Relaxed structures: Pm-3m NiAl(110) on Pmn21 TaIrTe4(001)

12 cells of NiAl(110) on 3 of TaIrTe4(001), with [001] along [100]; the film is strained by +3.4% and +0.2% in the plane and −0.2% along its normal. The learned potential PET-MAD placed the film on the substrate, for up to three pairs of terminations. DFT then relaxed up to 6 Å on each side of the interface, with the rest of the substrate held and the rest of the film rigid, and the same atoms of each slab alone.

The interface (72 Al, 12 Ir, 72 Ni, 12 Ta and 48 Te atoms), relaxed in r2SCAN+rVV10:
216
Lattice="11.4514 0 0 0 12.5387 0 0 0 36" pbc="T T F"
Te 1.91 2.228 6.545
Te 5.727 2.228 6.545
Te 9.544 2.228 6.545
Te 1.906 8.669 6.561
Te 5.724 8.669 6.561
Te 9.541 8.669 6.561
Te 0.002 5.413 7.003
Te 3.819 5.413 7.003
Te 7.636 5.413 7.003
Te 0.001 11.709 7.125
Te 3.818 11.709 7.125
Te 7.635 11.709 7.125
Ta 0.003 2.85 8.43
Ta 3.82 2.85 8.43
Ta 7.637 2.85 8.43
Ir 3.815 9.336 8.382
Ir 7.632 9.336 8.382
Ir 11.449 9.336 8.382
Ir 1.91 0.409 8.53
Ir 5.727 0.409 8.53
Ir 9.544 0.409 8.53
Ta 1.914 6.895 8.531
Ta 5.731 6.895 8.531
Ta 9.549 6.895 8.531
Te 1.906 10.568 9.751
Te 5.723 10.568 9.751
Te 9.54 10.568 9.751
Te 1.91 4.335 9.934
Te 5.727 4.335 9.934
Te 9.544 4.335 9.934
Te 0.002 1.037 10.359
Te 3.819 1.037 10.359
Te 7.636 1.037 10.359
Te 0.005 7.537 10.408
Te 3.822 7.537 10.408
Te 7.639 7.537 10.408
Te 0.038 3.811 13.205
Te 7.619 3.81 13.202
Te 0.009 10.148 13.246
Te 3.83 10.245 13.225
Te 3.829 3.83 13.268
Te 7.648 10.14 13.258
Te 9.552 0.719 13.69
Te 1.935 0.713 13.764
Te 5.723 0.715 13.764
Te 1.949 7.107 13.828
Te 5.702 7.09 13.846
Te 9.566 7.08 13.837
Ir 1.92 3.096 15.032
Ir 5.739 3.096 15.035
Ir 9.553 3.108 14.968
Ir 7.661 12.03 15.11
Ir 11.447 12.027 15.107
Ta 0.066 5.568 15.195
Ta 7.631 5.571 15.186
Ta 9.564 9.604 15.182
Ta 1.961 9.666 15.159
Ta 5.689 9.655 15.164
Ir 3.829 12.05 15.21
Ta 3.793 5.552 15.291
Te 7.686 1.861 16.325
Te 11.422 1.857 16.321
Te 3.831 1.881 16.408
Te 3.823 8.142 16.725
Te 0.109 8.142 16.778
Te 7.558 8.142 16.78
Te 9.564 4.856 17.021
Te 9.555 11.53 16.997
Te 1.845 4.778 17.13
Te 5.809 4.806 17.104
Te 5.783 11.55 17.083
Te 1.877 11.553 17.086
Al 8.081 1.873 19.283
Al 11.03 1.872 19.283
Ni 3.829 8.121 19.347
Ni 1.068 3.966 19.437
Ni 6.591 3.974 19.427
Ni 9.558 3.975 19.373
Ni 0.846 8.104 19.388
Ni 6.815 8.103 19.389
Ni 1.048 12.272 19.407
Ni 6.613 12.27 19.405
Ni 9.555 12.299 19.356
Al 2.447 1.839 19.459
Al 5.216 1.841 19.456
Al 8.126 6.027 19.523
Al 10.987 6.028 19.524
Al 2.412 6.128 19.526
Al 5.247 6.126 19.52
Al 2.415 10.109 19.474
Al 5.247 10.108 19.475
Al 8.122 10.192 19.471
Al 10.991 10.192 19.472
Ni 3.83 3.95 19.563
Ni 9.557 8.098 19.573
Ni 3.831 12.225 19.553
Ni 9.555 1.828 21.289
Ni 0.947 1.83 21.368
Ni 6.714 1.828 21.369
Al 8.121 3.909 21.373
Al 10.99 3.909 21.377
Ni 6.682 6.015 21.446
Al 2.39 8.117 21.408
Al 5.272 8.116 21.407
Ni 0.968 10.196 21.422
Ni 3.831 10.168 21.447
Ni 6.695 10.195 21.422
Ni 9.557 10.212 21.428
Al 2.386 12.276 21.442
Al 5.276 12.275 21.442
Al 8.126 12.3 21.369
Al 10.987 12.3 21.369
Ni 3.833 1.825 21.459
Al 2.394 3.928 21.461
Al 5.27 3.927 21.457
Ni 0.978 6.015 21.45
Ni 3.832 6.037 21.46
Ni 9.556 5.986 21.468
Al 8.114 8.109 21.461
Al 10.999 8.11 21.461
Al 2.377 1.836 23.424
Al 5.286 1.836 23.424
Al 8.144 1.834 23.389
Al 10.97 1.834 23.389
Ni 0.947 3.919 23.439
Ni 3.833 3.907 23.447
Ni 6.716 3.919 23.436
Ni 9.556 3.93 23.421
Al 2.399 6.022 23.447
Al 5.265 6.022 23.446
Al 8.12 6.018 23.442
Al 10.993 6.018 23.443
Ni 0.974 8.113 23.442
Ni 3.832 8.122 23.423
Ni 6.689 8.113 23.441
Ni 9.557 8.107 23.444
Al 2.395 10.205 23.438
Al 5.268 10.205 23.437
Al 8.125 10.203 23.431
Al 10.989 10.203 23.431
Ni 0.95 12.29 23.43
Ni 3.832 12.304 23.439
Ni 6.713 12.289 23.432
Ni 9.557 12.276 23.413
Ni 0.969 1.848 25.446
Ni 3.832 1.848 25.446
Ni 6.695 1.848 25.446
Ni 9.558 1.848 25.446
Al 2.4 3.938 25.434
Al 5.263 3.938 25.434
Al 8.126 3.938 25.434
Al 10.989 3.938 25.434
Ni 0.969 6.027 25.446
Ni 3.832 6.027 25.446
Ni 6.695 6.027 25.446
Ni 9.558 6.027 25.446
Al 2.4 8.117 25.434
Al 5.263 8.117 25.434
Al 8.126 8.117 25.434
Al 10.989 8.117 25.434
Ni 0.969 10.207 25.446
Ni 3.832 10.207 25.446
Ni 6.695 10.207 25.446
Ni 9.558 10.207 25.446
Al 2.4 12.297 25.434
Al 5.263 12.297 25.434
Al 8.126 12.297 25.434
Al 10.989 12.297 25.434
Ni 0.968 3.938 27.404
Ni 3.831 3.938 27.404
Ni 6.694 3.938 27.404
Ni 9.557 3.938 27.404
Ni 0.968 8.118 27.404
Ni 3.831 8.118 27.404
Ni 6.694 8.118 27.404
Ni 9.557 8.118 27.404
Ni 0.968 12.297 27.404
Ni 3.831 12.297 27.404
Ni 6.694 12.297 27.404
Ni 9.557 12.297 27.404
Al 2.4 1.848 27.459
Al 5.262 1.848 27.459
Al 8.125 1.848 27.459
Al 10.988 1.848 27.459
Al 2.4 6.028 27.459
Al 5.262 6.028 27.459
Al 8.125 6.028 27.459
Al 10.988 6.028 27.459
Al 2.4 10.207 27.459
Al 5.262 10.207 27.459
Al 8.125 10.207 27.459
Al 10.988 10.207 27.459
Ni 0.969 1.851 29.374
Ni 3.832 1.851 29.374
Ni 6.695 1.851 29.374
Ni 9.557 1.851 29.374
Ni 0.969 6.03 29.374
Ni 3.832 6.03 29.374
Ni 6.695 6.03 29.374
Ni 9.557 6.03 29.374
Ni 0.969 10.21 29.374
Ni 3.832 10.21 29.374
Ni 6.695 10.21 29.374
Ni 9.557 10.21 29.374
Al 2.4 3.942 29.486
Al 5.262 3.942 29.486
Al 8.125 3.942 29.486
Al 10.988 3.942 29.486
Al 2.4 8.121 29.486
Al 5.262 8.121 29.486
Al 8.125 8.121 29.486
Al 10.988 8.121 29.486
Al 2.4 12.301 29.486
Al 5.262 12.301 29.486
Al 8.125 12.301 29.486
Al 10.988 12.301 29.486

The strained slab of Pm-3m NiAl(110) alone (72 Al and 72 Ni atoms), relaxed in r2SCAN+rVV10:
144
Lattice="11.4514 0 0 0 12.5387 0 0 0 24" pbc="T T F"
Al 2.408 1.83 6.915
Al 5.271 1.831 6.914
Al 8.134 1.83 6.914
Al 10.997 1.83 6.914
Al 2.408 6.01 6.914
Al 5.271 6.01 6.914
Al 8.134 6.01 6.915
Al 10.997 6.01 6.914
Al 2.408 10.19 6.915
Al 5.271 10.189 6.914
Al 8.134 10.189 6.915
Al 10.997 10.19 6.914
Ni 0.977 3.92 7.076
Ni 3.84 3.92 7.076
Ni 6.703 3.92 7.076
Ni 9.566 3.92 7.076
Ni 0.977 8.1 7.076
Ni 3.84 8.1 7.076
Ni 6.702 8.1 7.076
Ni 9.566 8.1 7.076
Ni 0.976 12.279 7.076
Ni 3.841 12.28 7.076
Ni 6.702 12.279 7.076
Ni 9.565 12.279 7.076
Ni 0.977 1.829 8.997
Ni 3.84 1.829 8.997
Ni 6.703 1.83 8.997
Ni 9.566 1.829 8.997
Al 2.409 3.919 8.975
Al 5.271 3.919 8.975
Al 8.134 3.919 8.975
Al 10.997 3.919 8.975
Ni 0.977 6.009 8.997
Ni 3.84 6.009 8.997
Ni 6.703 6.009 8.997
Ni 9.566 6.009 8.997
Al 2.409 8.099 8.976
Al 5.271 8.099 8.976
Al 8.134 8.099 8.975
Al 10.997 8.099 8.976
Ni 0.977 10.189 8.997
Ni 3.84 10.189 8.997
Ni 6.703 10.188 8.997
Ni 9.566 10.188 8.997
Al 2.409 12.278 8.975
Al 5.272 12.279 8.976
Al 8.134 12.278 8.975
Al 10.997 12.278 8.975
Al 2.409 1.83 10.994
Al 5.272 1.83 10.994
Al 8.134 1.83 10.994
Al 10.997 1.829 10.994
Ni 0.977 3.919 10.981
Ni 3.84 3.919 10.981
Ni 6.703 3.919 10.981
Ni 9.566 3.919 10.981
Al 2.409 6.009 10.994
Al 5.272 6.009 10.994
Al 8.134 6.009 10.994
Al 10.997 6.009 10.994
Ni 0.977 8.099 10.981
Ni 3.84 8.099 10.981
Ni 6.703 8.099 10.981
Ni 9.566 8.099 10.981
Al 2.409 10.189 10.994
Al 5.272 10.189 10.994
Al 8.134 10.189 10.994
Al 10.997 10.189 10.994
Ni 0.978 12.279 10.981
Ni 3.84 12.279 10.981
Ni 6.703 12.278 10.981
Ni 9.566 12.278 10.981
Ni 0.978 1.83 13.012
Ni 3.841 1.83 13.012
Ni 6.704 1.83 13.012
Ni 9.566 1.83 13.012
Al 2.409 3.92 13
Al 5.271 3.92 13
Al 8.134 3.92 13
Al 10.997 3.92 13
Ni 0.978 6.009 13.012
Ni 3.841 6.009 13.012
Ni 6.704 6.009 13.012
Ni 9.566 6.009 13.012
Al 2.409 8.099 13
Al 5.271 8.099 13
Al 8.134 8.099 13
Al 10.997 8.099 13
Ni 0.978 10.189 13.012
Ni 3.841 10.189 13.012
Ni 6.704 10.189 13.012
Ni 9.566 10.189 13.012
Al 2.409 12.279 13
Al 5.271 12.279 13
Al 8.134 12.279 13
Al 10.997 12.279 13
Al 2.408 1.83 15.025
Al 5.271 1.83 15.025
Al 8.134 1.83 15.025
Al 10.997 1.83 15.025
Ni 0.977 3.92 14.969
Ni 3.84 3.92 14.969
Ni 6.702 3.92 14.969
Ni 9.565 3.92 14.969
Al 2.408 6.01 15.025
Al 5.271 6.01 15.025
Al 8.134 6.01 15.025
Al 10.997 6.01 15.025
Ni 0.977 8.1 14.969
Ni 3.84 8.1 14.969
Ni 6.702 8.1 14.969
Ni 9.565 8.1 14.969
Al 2.408 10.189 15.025
Al 5.271 10.189 15.025
Al 8.134 10.189 15.025
Al 10.997 10.189 15.025
Ni 0.977 12.279 14.969
Ni 3.84 12.279 14.969
Ni 6.702 12.279 14.969
Ni 9.565 12.279 14.969
Ni 0.978 1.833 16.939
Ni 3.84 1.833 16.939
Ni 6.703 1.833 16.939
Ni 9.566 1.833 16.939
Ni 0.978 6.012 16.939
Ni 3.84 6.012 16.939
Ni 6.703 6.012 16.939
Ni 9.566 6.012 16.939
Ni 0.978 10.192 16.939
Ni 3.84 10.192 16.939
Ni 6.703 10.192 16.939
Ni 9.566 10.192 16.939
Al 2.408 3.924 17.052
Al 5.271 3.924 17.052
Al 8.134 3.924 17.052
Al 10.997 3.924 17.052
Al 2.408 8.103 17.052
Al 5.271 8.103 17.052
Al 8.134 8.103 17.052
Al 10.997 8.103 17.052
Al 2.408 12.283 17.052
Al 5.271 12.283 17.052
Al 8.134 12.283 17.052
Al 10.997 12.283 17.052
